Relaxed structures: C2 Ni5Ge3(100) on Fm-3m Cu(111)

2 cells of Ni5Ge3(100) on 15 of Cu(111), with [011] along [3-41]; the film is strained by +0.4% and −1.5% in the plane and +0.7% along its normal. The learned potential PET-MAD placed the film on the substrate, for up to three pairs of terminations. DFT then relaxed up to 6 Å on each side of the interface, with the rest of the substrate held and the rest of the film rigid, and the same atoms of each slab alone.

The interface (90 Cu, 36 Ge and 60 Ni atoms), relaxed in r2SCAN+rVV10:
186
Lattice="-2.5239 8.7432 0 -8.8338 -2.1858 0 0 0 38.4" pbc="T T F"
Cu -7.571 -1.462 6.899
Cu -8.833 0.724 6.899
Cu -6.309 0.724 6.899
Cu -3.785 0.724 6.899
Cu -1.261 0.724 6.899
Cu -10.095 2.909 6.899
Cu -7.571 2.909 6.899
Cu -5.047 2.909 6.899
Cu -2.523 2.909 6.899
Cu -8.833 5.095 6.899
Cu -6.309 5.095 6.899
Cu -3.785 5.095 6.899
Cu -7.571 7.281 6.899
Cu -5.047 7.281 6.899
Cu -2.523 7.281 6.899
Cu -8.834 -0.734 8.926
Cu -6.31 -0.734 8.926
Cu -3.786 -0.734 8.926
Cu -7.572 1.452 8.926
Cu -5.048 1.452 8.926
Cu -2.524 1.452 8.926
Cu -8.834 3.638 8.926
Cu -6.31 3.638 8.926
Cu -3.786 3.638 8.926
Cu -1.262 3.638 8.926
Cu -10.096 5.823 8.926
Cu -7.572 5.824 8.926
Cu -5.048 5.824 8.926
Cu -2.524 5.824 8.926
Cu -3.786 8.009 8.926
Cu -8.829 -2.184 10.959
Cu -7.567 0.002 10.959
Cu -5.043 0.002 10.959
Cu -2.519 0.002 10.959
Cu -8.829 2.188 10.959
Cu -6.305 2.188 10.959
Cu -3.781 2.188 10.959
Cu -1.257 2.188 10.959
Cu -10.091 4.374 10.959
Cu -7.567 4.374 10.959
Cu -5.043 4.374 10.959
Cu -2.519 4.374 10.959
Cu -8.829 6.559 10.959
Cu -6.305 6.559 10.959
Cu -3.781 6.559 10.959
Cu -7.564 -1.453 13.029
Cu -8.824 0.724 12.999
Cu -6.296 0.722 13.002
Cu -3.776 0.725 13.004
Cu -1.246 0.728 13.011
Cu -10.077 2.921 13.018
Cu -7.566 2.92 13.006
Cu -5.04 2.906 13.015
Cu -2.518 2.92 12.983
Cu -8.821 5.105 13.017
Cu -6.284 5.093 12.99
Cu -3.762 5.106 13.002
Cu -7.565 7.285 13.013
Cu -5.037 7.293 13.012
Cu -2.513 7.292 13.009
Cu -7.557 1.447 15.018
Cu -2.51 1.492 15.016
Cu -1.269 3.622 15.016
Cu -3.776 3.655 15.029
Cu -7.495 5.798 15.036
Cu -5.004 5.84 15.032
Cu -8.85 -0.707 15.097
Cu -6.285 -0.728 15.084
Cu -3.801 -0.724 15.06
Cu -5.039 1.417 15.068
Cu -6.308 3.637 15.057
Cu -8.804 3.669 15.087
Cu -10.077 5.834 15.068
Cu -2.49 5.848 15.068
Cu -3.771 8.017 15.071
Cu -2.568 0.123 16.972
Cu -8.901 2.128 16.974
Cu -6.324 2.161 17.047
Cu -3.825 2.197 17.038
Cu -5.049 4.368 17.028
Cu -8.668 6.495 16.997
Cu -8.831 -2.154 17.105
Cu -7.532 -0.003 17.082
Cu -2.472 4.389 17.067
Cu -6.193 6.587 17.081
Cu -10.063 4.371 17.161
Cu -3.717 6.553 17.166
Cu -7.545 4.392 17.32
Cu -1.322 2.168 17.362
Cu -5.034 -0.067 17.561
Ni -7.102 -1.605 18.938
Ni -7.868 2.619 18.947
Ni -3.695 3.69 18.939
Ni -4.869 7.842 18.981
Ni -3.552 1.21 19.267
Ni -1.313 3.762 19.296
Ge -5.07 5.574 19.251
Ni -7.158 6.766 19.293
Ge -2.52 7.813 19.32
Ge -8.176 0.366 19.432
Ge -5.586 2.402 19.385
Ni -9.203 4.673 19.393
Ni -1.171 1.121 19.978
Ni -5.806 0.082 20.148
Ni -2.699 5.617 20.136
Ni -6.923 4.384 20.235
Ge -3.609 -0.388 20.974
Ge -2.719 2.77 20.955
Ge -9.258 2.988 21.008
Ni -7.128 1.982 21.145
Ni -4.604 4.174 21.108
Ge -8.44 6.149 21.094
Ni -7.782 -1.205 21.19
Ni -3.95 7.539 21.17
Ni -9.346 0.665 21.792
Ni -4.68 1.606 21.805
Ni -10.39 4.918 21.836
Ni -6.136 6.111 21.82
Ge -3.483 5.739 22.521
Ge -6.586 0.282 22.572
Ge -0.724 0.541 22.551
Ge -6.357 3.785 22.555
Ni -8.294 2.443 23.218
Ni -3.707 3.417 23.232
Ni -5.15 7.91 23.229
Ni -9.407 6.704 23.278
Ge -3.775 1.085 23.93
Ge -1.45 3.391 23.888
Ge -9.46 4.354 23.933
Ge -7.128 6.658 23.894
Ni -8.367 -0.039 24.122
Ni -5.829 2.097 24.114
Ni -5.212 5.425 24.122
Ni -2.674 7.562 24.114
Ni -5.974 -0.327 24.835
Ni -1.551 0.764 24.825
Ni -7.23 4.043 24.825
Ni -2.819 5.137 24.835
Ni -3.576 -0.606 25.53
Ni -9.255 2.672 25.53
Ni -2.953 2.707 25.534
Ni -8.632 5.986 25.534
Ge -8.15 -1.712 25.721
Ge -4.995 3.753 25.721
Ge -7.323 1.448 25.768
Ge -4.168 6.912 25.768
Ni -5.032 1.341 26.447
Ni -10.71 4.62 26.447
Ni -9.393 0.203 26.463
Ni -6.238 5.667 26.463
Ge -5.221 -0.992 27.108
Ge -2.486 1.065 27.099
Ge -8.165 4.344 27.099
Ge -2.066 4.472 27.108
Ni -8.358 2.018 27.819
Ni -4.029 3.188 27.783
Ni -9.708 6.466 27.783
Ni -5.204 7.483 27.819
Ge -8.446 -0.331 28.592
Ge -5.995 1.888 28.561
Ge -5.291 5.133 28.592
Ge -2.84 7.352 28.561
Ni -3.991 0.684 28.825
Ni -1.725 2.922 28.824
Ni -9.67 3.963 28.825
Ni -7.404 6.2 28.824
Ni -6.183 -0.454 29.227
Ni -1.529 0.487 29.23
Ni -7.208 3.765 29.23
Ni -3.028 5.011 29.227
Ni -7.705 1.48 30.18
Ni -4.736 3.399 30.167
Ni -10.414 6.678 30.167
Ni -4.55 6.944 30.18
Ge -4.158 -0.996 30.6
Ge -9.837 2.283 30.6
Ge -2.992 1.953 30.675
Ge -8.671 5.231 30.675
Ni -5.257 1.08 30.984
Ni -0.635 2.062 30.963
Ni -6.314 5.341 30.963
Ni -2.102 6.545 30.984
Ge -7.097 -0.314 31.555
Ge -0.917 -0.222 31.552
Ge -6.596 3.057 31.552
Ge -3.942 5.151 31.555

The strained slab of C2 Ni5Ge3(100) alone (36 Ge and 60 Ni atoms), relaxed in r2SCAN+rVV10:
96
Lattice="-2.5239 8.7432 0 -8.8338 -2.1858 0 0 0 25.6" pbc="T T F"
Ni -8.003 2.595 6.477
Ni -3.701 3.757 6.476
Ni -9.38 7.037 6.475
Ni -4.849 8.058 6.479
Ge -8.135 0.265 6.779
Ge -5.654 2.474 6.776
Ge -4.981 5.727 6.778
Ge -2.499 7.94 6.775
Ni -3.622 1.322 6.996
Ni -1.323 3.624 6.997
Ni -9.301 4.602 6.995
Ni -7.003 6.9 6.998
Ni -5.824 0.176 7.654
Ni -1.204 1.151 7.65
Ni -6.883 4.427 7.653
Ni -2.67 5.642 7.653
Ni -7.746 -1.209 8.631
Ge -3.611 -0.335 8.57
Ni -7.115 2.074 8.632
Ge -2.754 2.81 8.586
Ge -9.29 2.945 8.57
Ni -4.591 4.255 8.632
Ge -8.433 6.089 8.587
Ni -3.957 7.543 8.634
Ni -9.289 0.642 9.388
Ni -4.742 1.653 9.402
Ni -10.42 4.931 9.402
Ni -6.133 6.107 9.389
Ge -6.648 0.327 10.067
Ge -0.661 0.522 10.069
Ge -6.34 3.799 10.068
Ge -3.494 5.792 10.066
Ni -8.278 2.473 10.754
Ni -3.705 3.46 10.779
Ni -9.384 6.739 10.779
Ni -5.123 7.938 10.755
Ge -1.441 3.411 11.442
Ge -7.12 6.69 11.442
Ge -3.771 1.107 11.48
Ge -9.449 4.386 11.48
Ni -8.357 -0.008 11.667
Ni -5.82 2.128 11.659
Ni -5.202 5.456 11.667
Ni -2.665 7.593 11.659
Ni -5.964 -0.297 12.38
Ni -1.541 0.795 12.37
Ni -7.22 4.074 12.37
Ni -2.809 5.168 12.38
Ni -3.567 -0.576 13.075
Ni -9.245 2.703 13.075
Ni -2.943 2.738 13.079
Ni -8.622 6.016 13.079
Ge -8.141 -1.681 13.266
Ge -7.314 1.479 13.313
Ge -4.986 3.784 13.266
Ge -4.159 6.943 13.313
Ni -9.383 0.234 14.008
Ni -5.022 1.372 13.992
Ni -10.701 4.651 13.992
Ni -6.228 5.698 14.008
Ge -2.477 1.096 14.644
Ge -8.156 4.375 14.644
Ge -5.211 -0.962 14.653
Ge -2.056 4.503 14.653
Ni -4.02 3.218 15.328
Ni -9.699 6.497 15.328
Ni -8.349 2.049 15.364
Ni -5.194 7.514 15.364
Ge -8.436 -0.301 16.137
Ge -5.985 1.919 16.106
Ge -5.281 5.164 16.137
Ge -2.83 7.383 16.106
Ni -3.982 0.715 16.37
Ni -1.716 2.952 16.369
Ni -9.661 3.994 16.37
Ni -7.395 6.231 16.369
Ni -6.174 -0.423 16.772
Ni -1.52 0.518 16.774
Ni -7.199 3.796 16.774
Ni -3.019 5.042 16.772
Ni -7.696 1.511 17.725
Ni -4.726 3.43 17.712
Ni -10.405 6.708 17.712
Ni -4.541 6.975 17.725
Ge -4.149 -0.965 18.145
Ge -9.828 2.313 18.145
Ge -2.983 1.983 18.22
Ge -8.662 5.262 18.22
Ni -5.247 1.111 18.529
Ni -0.626 2.093 18.508
Ni -6.305 5.372 18.508
Ni -2.092 6.576 18.529
Ge -7.088 -0.283 19.1
Ge -0.907 -0.191 19.097
Ge -6.586 3.087 19.097
Ge -3.933 5.182 19.1

The interface (90 Cu, 36 Ge and 60 Ni atoms), relaxed in r2SCAN+rVV10:
186
Lattice="-2.5239 8.7432 0 -8.8338 -2.1858 0 0 0 38.4" pbc="T T F"
Cu -7.571 -1.462 6.708
Cu -8.833 0.724 6.708
Cu -6.309 0.724 6.708
Cu -3.785 0.724 6.708
Cu -1.261 0.724 6.708
Cu -10.095 2.909 6.708
Cu -7.571 2.909 6.708
Cu -5.047 2.909 6.708
Cu -2.523 2.909 6.708
Cu -8.833 5.095 6.708
Cu -6.309 5.095 6.708
Cu -3.785 5.095 6.708
Cu -7.571 7.281 6.708
Cu -5.047 7.281 6.708
Cu -2.523 7.281 6.708
Cu -8.834 -0.734 8.735
Cu -6.31 -0.734 8.735
Cu -3.786 -0.734 8.735
Cu -7.572 1.452 8.735
Cu -5.048 1.452 8.735
Cu -2.524 1.452 8.735
Cu -8.834 3.638 8.735
Cu -6.31 3.638 8.735
Cu -3.786 3.638 8.735
Cu -1.262 3.638 8.735
Cu -10.096 5.823 8.735
Cu -7.572 5.824 8.735
Cu -5.048 5.824 8.735
Cu -2.524 5.824 8.735
Cu -3.786 8.009 8.735
Cu -8.829 -2.184 10.768
Cu -7.567 0.002 10.768
Cu -5.043 0.002 10.768
Cu -2.519 0.002 10.768
Cu -8.829 2.188 10.768
Cu -6.305 2.188 10.768
Cu -3.781 2.188 10.768
Cu -1.257 2.188 10.768
Cu -10.091 4.374 10.768
Cu -7.567 4.374 10.768
Cu -5.043 4.374 10.768
Cu -2.519 4.374 10.768
Cu -8.829 6.559 10.768
Cu -6.305 6.559 10.768
Cu -3.781 6.559 10.768
Cu -7.568 -1.472 12.814
Cu -8.801 0.732 12.805
Cu -6.283 0.731 12.807
Cu -1.275 0.742 12.792
Cu -10.072 2.917 12.841
Cu -7.574 2.926 12.828
Cu -5.043 2.925 12.822
Cu -2.493 2.909 12.811
Cu -6.323 5.095 12.821
Cu -3.767 5.103 12.803
Cu -7.557 7.269 12.815
Cu -5.046 7.291 12.766
Cu -2.5 7.28 12.811
Cu -3.773 0.743 12.851
Cu -8.822 5.097 12.855
Cu -6.302 -0.759 14.803
Cu -3.757 -0.751 14.839
Cu -8.879 -0.746 14.795
Cu -7.518 1.477 14.842
Cu -3.72 3.624 14.812
Cu -5.065 5.852 14.767
Cu -3.801 8.027 14.76
Cu -5.021 1.512 14.896
Cu -6.331 3.64 14.883
Cu -1.185 3.61 14.872
Cu -10.075 5.809 14.916
Cu -2.496 5.819 14.878
Cu -2.528 1.498 14.986
Cu -8.833 3.665 14.961
Cu -7.578 5.823 14.977
Cu -7.68 -0.037 16.702
Cu -5.01 -0.017 16.733
Cu -4.947 4.422 16.671
Cu -3.852 6.641 16.745
Cu -2.614 8.701 16.776
Cu -2.582 0.018 16.913
Cu -8.756 2.18 16.912
Cu -2.411 4.237 16.852
Cu -6.255 2.186 17.061
Cu -10.121 4.382 17.13
Cu -7.54 4.367 17.115
Cu -8.906 6.539 17.101
Cu -6.342 6.522 17.05
Cu -1.26 2.15 17.193
Cu -3.824 2.168 17.326
Ge -6.386 -0.033 18.608
Ge -3.377 5.401 18.631
Ni -8.322 -1.348 18.828
Ni -4.014 -0.541 18.938
Ni -5.349 3.965 18.852
Ni -9.837 2.719 19.009
Ge -1.631 -0.381 19.097
Ge -7.436 2.816 19.183
Ni -2.995 3.255 19.417
Ge -0.798 2.586 19.636
Ge -6.44 5.854 19.578
Ni -2.196 7.155 19.611
Ni -5.326 1.681 19.66
Ni -8.547 6.692 19.665
Ni -8.757 4.389 20.547
Ni -3.053 1.089 20.571
Ni -7.358 -0.147 20.756
Ni -4.229 5.227 20.766
Ni -0.657 0.668 21.037
Ni -8.582 2.002 21.116
Ni -6.372 3.943 21.074
Ni -5.383 7.454 21.066
Ge -5.016 -0.269 21.232
Ge -1.888 5.231 21.265
Ge -4.253 2.93 21.397
Ge -9.956 6.211 21.41
Ni -1.9 2.841 21.968
Ni -7.577 6.095 22.002
Ni -6.231 1.621 22.084
Ni -3.102 7.08 22.077
Ge -8.242 0.42 22.827
Ge -2.176 0.523 22.773
Ge -7.888 3.802 22.784
Ge -5.106 5.894 22.818
Ni -8.467 -1.943 23.42
Ni -4.079 -0.829 23.404
Ni -9.767 2.437 23.427
Ni -5.302 3.525 23.415
Ge -5.316 1.093 24.123
Ge -2.161 6.558 24.123
Ge -3 3.39 24.159
Ge -8.679 6.669 24.159
Ni -1.082 2.136 24.349
Ni -6.761 5.415 24.349
Ni -7.342 2.149 24.357
Ni -4.187 7.614 24.357
Ni -7.531 -0.29 25.06
Ni -3.11 0.799 25.07
Ni -8.788 4.077 25.07
Ni -4.376 5.175 25.06
Ni -5.147 -0.532 25.769
Ni -4.55 2.736 25.765
Ni -1.992 4.932 25.769
Ni -10.229 6.015 25.765
Ge -0.897 0.518 26.003
Ge -8.899 1.5 25.956
Ge -6.576 3.796 26.003
Ge -5.744 6.965 25.956
Ni -6.627 1.371 26.71
Ni -2.138 2.452 26.692
Ni -7.817 5.731 26.692
Ni -3.472 6.836 26.71
Ge -6.805 -0.953 27.332
Ge -4.021 1.101 27.346
Ge -9.7 4.38 27.346
Ge -3.65 4.511 27.332
Ni -9.923 2.062 28.041
Ni -5.619 3.221 28.04
Ni -11.298 6.5 28.04
Ni -6.768 7.527 28.041
Ge -7.566 1.938 28.814
Ge -1.196 1.868 28.836
Ge -6.875 5.147 28.836
Ge -4.411 7.403 28.814
Ni -5.579 0.737 29
Ni -3.317 2.914 28.993
Ni -8.995 6.193 28.993
Ni -2.424 6.202 29
Ni -7.752 -0.49 29.474
Ni -4.597 4.975 29.474
Ni -3.149 0.507 29.559
Ni -8.828 3.785 29.559
Ni -9.178 1.472 30.363
Ni -6.023 6.937 30.363
Ni -0.755 0.094 30.456
Ni -6.433 3.373 30.456
Ge -5.606 -0.948 30.712
Ge -2.451 4.516 30.712
Ge -4.568 2.004 30.896
Ge -10.247 5.283 30.896
Ni -2.18 2.18 31.082
Ni -7.859 5.459 31.082
Ni -6.803 0.988 31.164
Ni -3.648 6.453 31.164
Ge -8.721 -0.315 31.745
Ge -5.566 5.15 31.745

The strained slab of C2 Ni5Ge3(100) alone (36 Ge and 60 Ni atoms), relaxed in r2SCAN+rVV10:
96
Lattice="-2.5239 8.7432 0 -8.8338 -2.1858 0 0 0 26.88" pbc="T T F"
Ge -6.381 -0.207 6.702
Ge -3.227 5.258 6.702
Ni -8.284 -1.525 7.346
Ni -5.129 3.939 7.346
Ni -4.047 -0.52 7.417
Ni -9.726 2.759 7.417
Ge -1.642 -0.377 7.57
Ge -7.32 2.902 7.571
Ge -9.498 0.409 7.795
Ge -6.343 5.873 7.795
Ni -5.475 1.531 8.076
Ni -2.734 3.51 8.142
Ni -8.413 6.788 8.142
Ni -2.32 6.996 8.076
Ni -3.05 1.157 8.877
Ni -8.729 4.436 8.877
Ni -7.335 -0.057 8.995
Ni -4.18 5.408 8.995
Ni -0.63 0.868 9.496
Ni -8.585 2.031 9.495
Ni -6.309 4.147 9.496
Ni -5.43 7.495 9.495
Ge -5.044 -0.244 9.658
Ge -4.319 2.954 9.684
Ge -1.889 5.22 9.658
Ge -9.998 6.233 9.684
Ni -6.287 1.668 10.45
Ni -1.954 2.814 10.441
Ni -7.633 6.093 10.441
Ni -3.132 7.132 10.45
Ge -8.263 0.395 11.145
Ge -2.213 0.524 11.139
Ge -7.891 3.803 11.139
Ge -5.108 5.86 11.145
Ni -8.435 -1.943 11.781
Ni -4.092 -0.827 11.791
Ni -9.771 2.452 11.791
Ni -5.28 3.522 11.781
Ge -5.318 1.105 12.489
Ge -3.003 3.402 12.525
Ge -2.163 6.57 12.489
Ge -8.681 6.681 12.525
Ni -1.084 2.148 12.716
Ni -7.345 2.161 12.723
Ni -6.763 5.427 12.716
Ni -4.19 7.625 12.723
Ni -7.533 -0.278 13.426
Ni -3.112 0.81 13.437
Ni -8.791 4.089 13.437
Ni -4.378 5.186 13.426
Ni -5.15 -0.52 14.135
Ni -4.553 2.748 14.131
Ni -1.995 4.944 14.135
Ni -10.231 6.026 14.131
Ge -8.901 1.512 14.322
Ge -5.746 6.976 14.322
Ge -0.9 0.529 14.37
Ge -6.579 3.808 14.37
Ni -6.629 1.383 15.076
Ni -2.14 2.464 15.059
Ni -7.819 5.743 15.059
Ni -3.474 6.847 15.076
Ge -6.807 -0.942 15.698
Ge -4.024 1.113 15.713
Ge -9.703 4.391 15.713
Ge -3.652 4.523 15.698
Ni -9.925 2.074 16.407
Ni -5.622 3.233 16.406
Ni -11.301 6.511 16.406
Ni -6.771 7.538 16.407
Ge -1.198 1.88 17.203
Ge -7.568 1.95 17.181
Ge -6.877 5.159 17.203
Ge -4.413 7.415 17.181
Ni -5.581 0.749 17.367
Ni -3.319 2.926 17.36
Ni -8.998 6.204 17.36
Ni -2.426 6.214 17.367
Ni -7.755 -0.478 17.84
Ni -4.6 4.986 17.84
Ni -3.152 0.518 17.925
Ni -8.831 3.797 17.925
Ni -9.18 1.484 18.729
Ni -6.025 6.949 18.729
Ni -0.757 0.106 18.823
Ni -6.436 3.385 18.823
Ge -5.608 -0.937 19.078
Ge -2.453 4.528 19.078
Ge -4.571 2.016 19.263
Ge -10.25 5.294 19.263
Ni -2.183 2.192 19.448
Ni -7.862 5.471 19.448
Ni -6.806 1 19.53
Ni -3.651 6.464 19.53
Ge -8.723 -0.303 20.112
Ge -5.568 5.162 20.112

The interface (90 Cu, 36 Ge and 60 Ni atoms), relaxed in r2SCAN+rVV10:
186
Lattice="-2.5239 8.7432 0 -8.8338 -2.1858 0 0 0 38.4" pbc="T T F"
Cu -7.571 -1.462 6.914
Cu -8.833 0.724 6.914
Cu -6.309 0.724 6.914
Cu -3.785 0.724 6.914
Cu -1.261 0.724 6.914
Cu -10.095 2.909 6.914
Cu -7.571 2.909 6.914
Cu -5.047 2.909 6.914
Cu -2.523 2.909 6.914
Cu -8.833 5.095 6.914
Cu -6.309 5.095 6.914
Cu -3.785 5.095 6.914
Cu -7.571 7.281 6.914
Cu -5.047 7.281 6.914
Cu -2.523 7.281 6.914
Cu -8.834 -0.734 8.941
Cu -6.31 -0.734 8.941
Cu -3.786 -0.734 8.941
Cu -7.572 1.452 8.941
Cu -5.048 1.452 8.941
Cu -2.524 1.452 8.941
Cu -8.834 3.638 8.941
Cu -6.31 3.638 8.941
Cu -3.786 3.638 8.941
Cu -1.262 3.638 8.941
Cu -10.096 5.823 8.941
Cu -7.572 5.824 8.941
Cu -5.048 5.824 8.941
Cu -2.524 5.824 8.941
Cu -3.786 8.009 8.941
Cu -8.829 -2.184 10.974
Cu -7.567 0.002 10.974
Cu -5.043 0.002 10.974
Cu -2.519 0.002 10.974
Cu -8.829 2.188 10.974
Cu -6.305 2.188 10.974
Cu -3.781 2.188 10.974
Cu -1.257 2.188 10.974
Cu -10.091 4.374 10.974
Cu -7.567 4.374 10.974
Cu -5.043 4.374 10.974
Cu -2.519 4.374 10.974
Cu -8.829 6.559 10.974
Cu -6.305 6.559 10.974
Cu -3.781 6.559 10.974
Cu -7.563 -1.448 13.005
Cu -8.831 0.733 12.989
Cu -6.299 0.725 13.008
Cu -1.268 0.737 13.012
Cu -10.073 2.916 13.023
Cu -7.562 2.927 13.033
Cu -5.052 2.905 13.012
Cu -2.517 2.907 13.037
Cu -8.816 5.092 13.035
Cu -6.29 5.094 13.021
Cu -3.783 5.103 13.013
Cu -7.549 7.284 13.038
Cu -5.057 7.283 13.047
Cu -2.523 7.306 12.983
Cu -3.77 0.715 13.052
Cu -8.85 -0.712 15.03
Cu -6.292 -0.725 15.043
Cu -7.591 1.456 15.008
Cu -3.819 3.641 15.02
Cu -10.093 5.834 15.013
Cu -2.505 5.886 14.984
Cu -3.814 8.043 15.032
Cu -5.047 1.44 15.051
Cu -2.513 1.448 15.143
Cu -1.224 3.623 15.062
Cu -6.297 3.67 15.102
Cu -7.521 5.806 15.068
Cu -5.047 5.818 15.117
Cu -3.775 -0.742 15.208
Cu -8.809 3.624 15.16
Cu -2.513 4.441 16.864
Cu -7.609 -0.026 17.018
Cu -0.03 0.064 16.999
Cu -6.436 2.177 16.97
Cu -8.805 6.497 16.971
Cu -3.782 6.624 17.029
Cu -3.838 2.228 17.078
Cu -10.068 4.385 17.126
Cu -5.069 0.046 17.216
Cu -8.855 2.17 17.31
Cu -1.326 2.223 17.284
Cu -7.566 4.376 17.255
Cu -5.052 4.419 17.302
Cu -6.287 6.569 17.338
Cu -2.55 0.034 17.368
Ge -6.179 -1.204 19.015
Ge -5.482 2.134 19.033
Ge -3.026 4.06 19.023
Ge -2.534 7.543 18.998
Ni -7.531 0.813 19.267
Ni -8.942 5.106 19.321
Ni -4.456 6.093 19.31
Ni -3.119 1.658 19.377
Ge -6.605 5.124 19.605
Ge -0.829 1.878 19.694
Ge -2.998 -0.663 19.936
Ge -8.686 2.716 19.904
Ni -1.959 5.718 20.345
Ni -7.966 -1.68 20.413
Ni -5.047 0.293 20.401
Ni -4.844 3.84 20.474
Ni -6.576 2.137 21.231
Ni -2.354 3.361 21.193
Ni -8.04 6.666 21.159
Ni -3.444 7.563 21.237
Ni -8.717 0.886 21.566
Ni -2.15 0.952 21.599
Ni -7.829 4.261 21.556
Ni -5.607 6.294 21.562
Ge -4.269 2.015 21.93
Ge -9.957 5.273 21.888
Ge -6.707 -0.224 22
Ge -3.556 5.235 22.012
Ni -8.727 -1.562 22.735
Ni -4.33 -0.42 22.669
Ni -10.013 2.877 22.651
Ni -5.595 3.911 22.757
Ge -7.558 2.661 23.333
Ge -1.391 2.735 23.337
Ge -7.091 6.017 23.341
Ge -4.386 8.115 23.352
Ni -7.739 0.333 24.031
Ni -3.323 1.429 24.006
Ni -9.009 4.716 23.99
Ni -4.587 5.794 24.038
Ge -5.42 0.187 24.726
Ge -2.265 5.652 24.726
Ge -4.588 3.341 24.762
Ge -10.267 6.619 24.762
Ni -0.955 1.096 24.952
Ni -9.171 2.238 24.96
Ni -6.634 4.375 24.952
Ni -6.016 7.703 24.96
Ni -6.778 1.95 25.673
Ni -2.355 3.041 25.663
Ni -8.034 6.32 25.663
Ni -3.623 7.415 25.673
Ni -6.912 -0.48 26.372
Ni -4.38 1.671 26.368
Ni -10.059 4.95 26.368
Ni -3.757 4.984 26.372
Ge -2.449 0.447 26.606
Ge -8.954 0.566 26.559
Ge -8.127 3.725 26.606
Ge -5.8 6.03 26.559
Ni -0.183 0.398 27.245
Ni -5.862 3.677 27.245
Ni -4.449 -0.805 27.268
Ni -10.128 2.474 27.268
Ge -3.211 3.31 27.944
Ge -8.889 6.589 27.944
Ge -6.101 1.352 27.954
Ge -2.946 6.816 27.954
Ni -8.007 0.024 28.654
Ni -3.432 1.016 28.671
Ni -9.111 4.295 28.671
Ni -4.852 5.488 28.654
Ni -5.627 -0.397 29.372
Ge -1.149 1.033 29.44
Ni -4.962 2.89 29.379
Ge -6.827 4.312 29.44
Ni -2.472 5.067 29.372
Ni -10.64 6.169 29.379
Ge -9.126 1.997 29.457
Ge -5.971 7.462 29.457
Ni -6.896 1.519 30.362
Ni -2.673 2.725 30.37
Ni -8.351 6.003 30.37
Ni -3.741 6.984 30.362
Ni -2.569 0.233 31.059
Ni -9.108 0.349 31.058
Ni -8.248 3.512 31.059
Ni -5.953 5.813 31.058
Ge -7.051 -0.775 31.25
Ge -4.581 1.442 31.244
Ge -10.259 4.72 31.244
Ge -3.896 4.69 31.25
Ni -4.71 -0.886 31.529
Ni -0.17 0.131 31.534
Ni -5.849 3.41 31.534
Ni -1.555 4.579 31.529

The strained slab of C2 Ni5Ge3(100) alone (36 Ge and 60 Ni atoms), relaxed in r2SCAN+rVV10:
96
Lattice="-2.5239 8.7432 0 -8.8338 -2.1858 0 0 0 25.6" pbc="T T F"
Ge -6.161 -1.386 6.475
Ge -5.682 2.023 6.481
Ge -3.006 4.079 6.475
Ge -2.526 7.487 6.481
Ni -7.506 0.607 7.04
Ni -4.351 6.072 7.041
Ni -3.298 1.806 7.096
Ni -8.977 5.085 7.095
Ge -0.932 1.906 7.272
Ge -6.611 5.185 7.271
Ge -2.946 -0.618 7.457
Ge -8.624 2.661 7.457
Ni -8.022 -1.712 7.92
Ni -5.076 0.2 7.883
Ni -4.868 3.753 7.92
Ni -1.921 5.665 7.883
Ni -6.583 2.087 8.825
Ni -2.387 3.354 8.804
Ni -8.066 6.633 8.804
Ni -3.429 7.552 8.825
Ni -8.763 0.884 9.181
Ni -2.156 0.939 9.195
Ni -7.835 4.217 9.195
Ni -5.608 6.348 9.181
Ge -4.304 1.97 9.441
Ge -9.982 5.248 9.441
Ge -6.737 -0.25 9.508
Ge -3.582 5.214 9.508
Ni -4.345 -0.411 10.219
Ni -10.024 2.868 10.219
Ni -8.72 -1.568 10.284
Ni -5.565 3.896 10.284
Ge -7.533 2.64 10.928
Ge -1.411 2.743 10.936
Ge -7.09 6.022 10.936
Ge -4.378 8.104 10.928
Ni -7.716 0.314 11.591
Ni -3.334 1.434 11.555
Ni -9.013 4.713 11.555
Ni -4.561 5.779 11.591
Ge -5.41 0.184 12.29
Ge -4.578 3.338 12.326
Ge -2.255 5.649 12.29
Ge -10.257 6.616 12.326
Ni -0.945 1.093 12.516
Ni -9.161 2.235 12.524
Ni -6.624 4.372 12.516
Ni -6.006 7.7 12.524
Ni -6.768 1.947 13.237
Ni -2.345 3.039 13.227
Ni -8.024 6.317 13.227
Ni -3.613 7.412 13.237
Ni -6.902 -0.483 13.936
Ni -4.37 1.668 13.932
Ni -10.049 4.947 13.932
Ni -3.747 4.982 13.936
Ge -8.945 0.563 14.123
Ge -5.79 6.027 14.123
Ge -2.439 0.444 14.17
Ge -8.118 3.723 14.17
Ni -4.44 -0.807 14.832
Ni -0.173 0.395 14.809
Ni -10.119 2.471 14.832
Ni -5.852 3.674 14.809
Ge -6.091 1.349 15.518
Ge -3.201 3.307 15.508
Ge -8.88 6.586 15.508
Ge -2.936 6.813 15.518
Ni -7.997 0.021 16.218
Ni -3.422 1.014 16.235
Ni -9.101 4.292 16.235
Ni -4.842 5.486 16.218
Ni -5.617 -0.4 16.936
Ni -4.952 2.887 16.943
Ni -2.462 5.065 16.936
Ni -10.631 6.166 16.943
Ge -1.139 1.031 17.004
Ge -9.116 1.995 17.021
Ge -6.818 4.309 17.004
Ge -5.962 7.459 17.021
Ni -6.886 1.517 17.926
Ni -2.663 2.722 17.934
Ni -8.342 6.001 17.934
Ni -3.731 6.981 17.926
Ni -2.56 0.231 18.623
Ni -9.098 0.346 18.622
Ni -8.239 3.509 18.623
Ni -5.943 5.811 18.622
Ge -7.041 -0.778 18.814
Ge -4.571 1.439 18.808
Ge -10.25 4.718 18.808
Ge -3.886 4.687 18.814
Ni -4.7 -0.889 19.093
Ni -0.16 0.128 19.098
Ni -5.839 3.407 19.098
Ni -1.545 4.576 19.093
